Relaxed structures from a DFT study of interstitial N in C (Fd-3m)

They can include metastable forms, forms that only their symmetry keeps from distorting, and reference structures, such as a clean host or a free molecule. Many lattices were held, and may come from another functional. Learned potentials proposed many of the starting structures, and made any amorphous part.

A supercell with the defect (216 C and 1 N atoms, charge +1), relaxed in r2SCAN:
217
Lattice="0 0 10.6793 0 -10.6793 0 10.6793 0 0" pbc="T T T"
C 0.431 -10.248 0.441
C 4.011 -10.25 0.44
C 7.576 -10.241 0.444
C 2.205 -8.518 0.43
C 5.822 -8.503 0.442
C 9.341 -8.457 0.444
C 4.07 -6.875 0.426
C 7.566 -6.676 0.444
C 9.344 -4.894 0.443
C 2.164 -4.672 0.418
C 0.403 -3.062 0.441
C 4.019 -3.058 0.432
C 7.567 -3.113 0.445
C 2.219 -1.321 0.439
C 5.797 -1.324 0.441
C 9.331 -1.327 0.444
C 0.446 -6.685 0.458
C 5.78 -4.888 0.463
C 3.115 -9.381 1.335
C 6.697 -9.368 1.336
C 10.212 -9.367 1.334
C 1.275 -7.672 1.324
C 4.956 -7.672 1.346
C 8.455 -7.565 1.335
C 3.116 -6.385 1.334
C 6.675 -5.785 1.335
C 10.234 -5.785 1.334
N 3.112 -5.125 1.337
C 8.454 -4.005 1.335
C 1.27 -3.906 1.328
C 4.959 -3.907 1.341
C 3.115 -2.192 1.335
C 6.698 -2.201 1.336
C 10.21 -2.201 1.334
C 1.325 -0.446 1.334
C 4.904 -0.446 1.335
C 8.455 -0.444 1.335
C 2.22 -10.25 2.23
C 5.799 -10.248 2.229
C 9.334 -10.241 2.226
C 0.408 -8.503 2.227
C 4.025 -8.519 2.24
C 7.568 -8.457 2.225
C 2.162 -6.877 2.244
C 5.785 -6.685 2.211
C 9.344 -6.676 2.225
C 0.451 -4.888 2.206
C 7.566 -4.894 2.226
C 2.211 -3.058 2.237
C 5.827 -3.063 2.228
C 9.342 -3.113 2.224
C 0.432 -1.324 2.228
C 4.011 -1.322 2.23
C 7.578 -1.327 2.226
C 4.064 -4.673 2.251
C 1.324 -9.369 3.123
C 4.908 -9.375 3.128
C 8.454 -9.344 3.118
C 6.675 -7.566 3.117
C 10.229 -7.573 3.113
C 1.359 -5.8 3.079
C 4.872 -5.775 3.082
C 8.455 -5.784 3.116
C 6.682 -3.994 3.113
C 10.238 -4.006 3.114
C 1.326 -2.2 3.124
C 4.908 -2.199 3.125
C 8.457 -2.225 3.118
C 3.115 -0.446 3.124
C 6.685 -0.446 3.12
C 10.226 -0.444 3.119
C 3.124 -7.657 3.151
C 3.128 -3.916 3.162
C 0.437 -10.242 4.013
C 4.009 -10.247 4.018
C 7.568 -10.233 4.008
C 2.22 -8.494 4.028
C 5.787 -8.458 4.006
C 9.342 -8.455 4.008
C 0.451 -6.679 3.994
C 3.99 -6.679 3.989
C 7.563 -6.674 4.004
C 2.246 -4.894 3.985
C 5.778 -4.885 3.994
C 9.347 -4.895 4.003
C 0.446 -3.113 4.004
C 4.011 -3.069 4.037
C 7.569 -3.114 4.009
C 2.222 -1.324 4.017
C 5.794 -1.326 4.014
C 9.344 -1.337 4.007
C 3.116 -9.361 4.91
C 6.677 -9.344 4.898
C 10.232 -9.344 4.898
C 1.336 -7.569 4.895
C 4.894 -7.564 4.888
C 8.453 -7.564 4.896
C 3.115 -5.785 4.886
C 6.669 -5.783 4.889
C 10.239 -5.786 4.889
C 1.338 -4.008 4.885
C 4.894 -3.996 4.899
C 8.456 -4.005 4.896
C 3.116 -2.205 4.914
C 6.678 -2.224 4.899
C 10.233 -2.226 4.896
C 1.331 -0.443 4.903
C 4.9 -0.446 4.906
C 8.455 -0.445 4.897
C 2.224 -10.237 5.793
C 5.787 -10.232 5.788
C 9.344 -10.234 5.786
C 0.443 -8.453 5.786
C 4.004 -8.454 5.785
C 7.565 -8.453 5.786
C 2.225 -6.675 5.782
C 5.782 -6.672 5.781
C 9.346 -6.674 5.783
C 0.449 -4.896 5.78
C 4.006 -4.895 5.782
C 7.563 -4.894 5.783
C 2.227 -3.116 5.784
C 5.788 -3.115 5.789
C 9.345 -3.116 5.785
C 0.443 -1.337 5.786
C 4.006 -1.329 5.797
C 7.566 -1.335 5.786
C 1.333 -9.342 6.676
C 4.897 -9.342 6.673
C 8.454 -9.344 6.675
C 3.115 -7.562 6.675
C 6.674 -7.563 6.673
C 10.235 -7.563 6.676
C 1.336 -5.784 6.674
C 4.894 -5.784 6.675
C 8.454 -5.785 6.675
C 3.115 -4.007 6.675
C 6.674 -4.005 6.678
C 10.235 -4.005 6.672
C 1.333 -2.226 6.671
C 4.897 -2.227 6.678
C 8.454 -2.225 6.675
C 3.114 -0.442 6.675
C 6.676 -0.445 6.675
C 10.232 -0.445 6.674
C 0.443 -10.232 7.561
C 4.007 -10.237 7.556
C 7.566 -10.234 7.563
C 2.226 -8.454 7.564
C 5.787 -8.454 7.563
C 9.344 -8.453 7.563
C 0.448 -6.672 7.568
C 4.005 -6.674 7.567
C 7.563 -6.674 7.565
C 2.224 -4.895 7.567
C 5.781 -4.896 7.569
C 9.346 -4.894 7.565
C 0.442 -3.115 7.56
C 4.003 -3.116 7.565
C 7.565 -3.116 7.564
C 2.224 -1.328 7.552
C 5.787 -1.337 7.563
C 9.343 -1.335 7.562
C 3.113 -9.361 8.439
C 3.113 -2.204 8.434
C 1.33 -0.446 8.443
C 4.899 -0.444 8.446
C 6.677 -9.344 8.451
C 10.231 -9.344 8.451
C 1.335 -7.564 8.461
C 4.893 -7.569 8.454
C 8.456 -7.564 8.453
C 3.114 -5.785 8.463
C 6.67 -5.786 8.46
C 10.239 -5.783 8.46
C 1.335 -3.996 8.45
C 4.891 -4.008 8.464
C 8.452 -4.005 8.453
C 6.675 -2.226 8.453
C 10.23 -2.224 8.45
C 8.454 -0.445 8.452
C 2.221 -10.246 9.331
C 5.793 -10.242 9.336
C 9.342 -10.233 9.341
C 0.443 -8.458 9.343
C 4.011 -8.493 9.321
C 7.568 -8.455 9.341
C 9.346 -6.673 9.345
C 7.562 -4.895 9.345
C 2.219 -3.068 9.311
C 5.784 -3.113 9.345
C 9.34 -3.114 9.34
C 0.436 -1.326 9.335
C 4.008 -1.324 9.332
C 7.566 -1.337 9.341
C 2.24 -6.678 9.36
C 5.779 -6.679 9.354
C 0.452 -4.885 9.355
C 3.984 -4.894 9.364
C 1.321 -9.375 10.221
C 4.906 -9.369 10.227
C 8.455 -9.344 10.231
C 3.105 -7.656 10.199
C 6.681 -7.573 10.236
C 10.234 -7.566 10.232
C 8.454 -5.784 10.234
C 6.671 -4.006 10.235
C 10.226 -3.993 10.236
C 3.101 -3.916 10.187
C 1.322 -2.199 10.224
C 4.903 -2.201 10.224
C 8.451 -2.225 10.232
C 3.114 -0.446 10.225
C 6.683 -0.444 10.23
C 10.223 -0.446 10.229
C 1.357 -5.774 10.267
C 4.872 -5.801 10.27
